Relaxed surfaces of SrGe2Zn (Cmcm)

Miller indices refer to the conventional cell with roughly a = 4.3 Å, b = 18.4 Å, c = 4.2 Å. A slab's termination, or an adsorbate's site, needn't be the most stable one. Unless it was free, the lattice is the bulk crystal's, which may come from another functional.

A (061) slab (20 Ge, 10 Sr and 10 Zn atoms), relaxed in r2SCAN+rVV10:
40
Lattice="4.4512 0 0 2.2256 16.0518 0 0 0 26.3879" pbc="T T F"
Ge 4.451 3.142 7.837
Sr 2.226 0.731 8.007
Zn 4.451 5.63 8.037
Ge 2.226 14.328 8.134
Ge 2.226 11.869 8.239
Sr 4.451 9.28 8.401
Ge 2.226 6.847 8.532
Zn 2.226 4.115 8.885
Zn 4.451 2.212 10.215
Ge 2.226 15.608 10.345
Ge 2.226 10.76 10.437
Sr 4.451 13.218 10.423
Ge 2.226 8.221 10.669
Sr 4.451 5.498 11.105
Ge 2.226 3.097 11.347
Zn 2.226 0.55 11.402
Zn 2.226 14.518 12.642
Ge 2.226 11.89 12.7
Sr 4.451 9.446 12.786
Ge 2.226 6.93 12.88
Ge 2.226 4.339 13.508
Sr 4.451 1.823 13.602
Zn 4.451 12.803 13.746
Ge 4.451 15.431 13.688
Ge 2.226 8.172 15.041
Zn 2.226 10.719 14.986
Sr 4.451 5.771 15.283
Ge 2.226 3.048 15.718
Ge 2.226 0.509 15.951
Ge 4.451 11.712 16.043
Sr 2.226 14.103 15.965
Zn 4.451 9.057 16.173
Zn 2.226 7.154 17.503
Ge 2.226 4.422 17.856
Sr 4.451 1.989 17.987
Ge 4.451 15.452 18.148
Ge 4.451 12.992 18.253
Zn 4.451 5.639 18.351
Sr 2.226 10.538 18.381
Ge 4.451 8.127 18.55

A (192) slab (32 Ge, 16 Sr and 16 Zn atoms), relaxed in r2SCAN+rVV10:
64
Lattice="9.9742 0 0 2.0705 12.5365 0 0 0 25.8617" pbc="T T F"
Ge 9.661 10.241 7.73
Ge 4.573 3.015 7.957
Ge 3.735 7.015 7.988
Sr 6.717 8.543 8.01
Zn 2.724 4.738 8.122
Sr 1.717 1.397 8.163
Ge 10.79 12.346 8.224
Zn 5.427 5.27 8.66
Ge 5.692 11.421 9.061
Sr 2.734 9.859 9.246
Ge 10.467 4.296 9.27
Zn 8.621 6.011 9.264
Sr 7.587 2.718 9.365
Ge 9.73 8.271 9.352
Ge 4.644 1.126 9.62
Zn 1.739 6.623 9.741
Zn 4.507 7.304 10.436
Ge 9.455 0.252 10.598
Sr 8.649 11.233 10.682
Ge 6.59 5.741 10.857
Ge 5.73 9.603 10.866
Ge 0.827 2.439 11.008
Sr 3.615 4.044 11.083
Zn 7.785 8.029 11.221
Zn 10.471 8.6 11.84
Ge 5.44 1.598 11.953
Sr 4.642 12.526 12.077
Ge 2.524 7.032 12.234
Ge 11.708 10.846 12.207
Ge 6.875 3.749 12.387
Sr 9.633 5.401 12.39
Zn 3.752 9.278 12.581
Zn 6.516 10.005 13.281
Sr 8.539 1.345 13.471
Ge 1.322 2.998 13.475
Ge 7.744 12.251 13.628
Ge 8.535 8.437 13.655
Sr 5.626 6.758 13.785
Ge 2.758 5.149 13.908
Zn 9.772 10.684 14.022
Zn 2.483 11.254 14.641
Sr 4.583 2.702 14.778
Ge 7.371 4.308 14.853
Ge 1.608 1.005 15.005
Ge 4.538 9.681 14.995
Sr 1.619 8.051 15.179
Ge 8.717 6.495 15.263
Zn 5.761 11.98 15.425
Zn 6.459 0.124 16.121
Ge 3.554 5.621 16.241
Sr 10.585 4.028 16.496
Ge 10.513 11.012 16.509
Zn 9.551 0.736 16.598
Ge 7.705 2.451 16.592
Sr 7.534 9.424 16.616
Ge 4.577 7.862 16.801
Zn 2.771 1.477 17.202
Ge 9.452 6.937 17.638
Zn 5.474 2.009 17.74
Sr 6.481 5.35 17.699
Ge 3.625 3.732 17.905
Sr 3.551 10.74 17.852
Ge 6.533 12.269 17.874
Ge 10.581 9.042 18.132

A (192) slab (48 Ge, 24 Sr and 24 Zn atoms), relaxed in r2SCAN+rVV10:
96
Lattice="9.9742 0 0 2.0705 12.5365 0 0 0 31.4294" pbc="T T F"
Ge 9.625 10.207 7.707
Ge 4.56 2.982 7.945
Ge 3.728 7.03 7.972
Sr 6.71 8.546 8.028
Sr 1.698 1.383 8.141
Zn 2.731 4.73 8.121
Ge 10.748 12.31 8.203
Zn 5.375 5.254 8.651
Ge 5.662 11.414 9.067
Ge 10.479 4.275 9.246
Sr 7.559 2.715 9.335
Zn 8.662 6.011 9.285
Sr 2.723 9.862 9.258
Ge 9.731 8.283 9.387
Ge 4.642 1.099 9.619
Zn 1.743 6.632 9.713
Zn 4.522 7.308 10.426
Ge 9.444 0.231 10.544
Sr 8.65 11.249 10.694
Ge 6.606 5.718 10.807
Ge 5.747 9.626 10.903
Ge 0.716 2.407 10.973
Sr 3.591 4.08 11.082
Zn 7.791 8.023 11.213
Zn 10.538 8.655 11.858
Ge 5.386 1.649 11.967
Sr 2.578 0.038 12.086
Ge 2.567 7.056 12.201
Ge 6.802 3.729 12.348
Ge 11.754 10.927 12.258
Sr 9.643 5.447 12.37
Zn 3.765 9.31 12.584
Ge 1.441 3.031 13.323
Zn 6.564 10.096 13.302
Sr 8.598 1.432 13.487
Ge 8.566 8.479 13.617
Sr 5.626 6.859 13.744
Ge 7.808 12.349 13.666
Ge 2.66 5.225 13.925
Zn 9.795 10.727 13.976
Ge 7.442 4.44 14.687
Zn 2.553 11.491 14.692
Sr 4.595 2.875 14.891
Ge 1.718 1.203 15.023
Ge 4.545 9.88 15.005
Sr 1.665 8.249 15.149
Ge 8.665 6.6 15.261
Zn 5.777 12.124 15.338
Zn 6.478 0.408 16.092
Ge 3.59 5.932 16.169
Sr 10.59 4.283 16.28
Ge 7.71 2.652 16.424
Ge 10.537 11.329 16.406
Sr 7.66 9.657 16.539
Zn 9.702 1.042 16.737
Ge 4.813 8.092 16.742
Zn 2.46 1.805 17.453
Ge 9.595 7.307 17.505
Sr 6.629 5.673 17.686
Ge 4.447 0.183 17.764
Ge 3.689 4.054 17.813
Sr 3.657 11.1 17.943
Zn 5.691 2.436 18.127
Ge 10.814 9.501 18.107
Zn 8.49 3.223 18.846
Sr 2.612 7.085 19.059
Ge 5.452 8.803 19.081
Ge 0.501 1.606 19.171
Ge 9.687 5.476 19.228
Sr 9.677 12.494 19.344
Ge 6.869 10.883 19.462
Zn 1.716 3.877 19.572
Zn 4.464 4.509 20.217
Sr 8.664 8.452 20.348
Ge 6.508 2.906 20.526
Ge 11.539 10.125 20.457
Ge 5.649 6.814 20.622
Sr 3.605 1.283 20.735
Ge 2.811 12.301 20.885
Zn 7.733 5.224 21.004
Zn 10.511 5.9 21.717
Ge 7.612 11.433 21.811
Ge 2.524 4.25 22.043
Zn 3.593 6.521 22.144
Sr 4.695 9.817 22.095
Sr 9.532 2.67 22.172
Ge 1.776 8.257 22.183
Ge 6.593 1.118 22.362
Zn 6.88 7.278 22.778
Ge 1.507 0.222 23.226
Zn 9.524 7.802 23.309
Sr 10.557 11.149 23.288
Sr 5.545 3.986 23.401
Ge 8.527 5.502 23.457
Ge 7.695 9.55 23.485
Ge 2.63 2.325 23.723
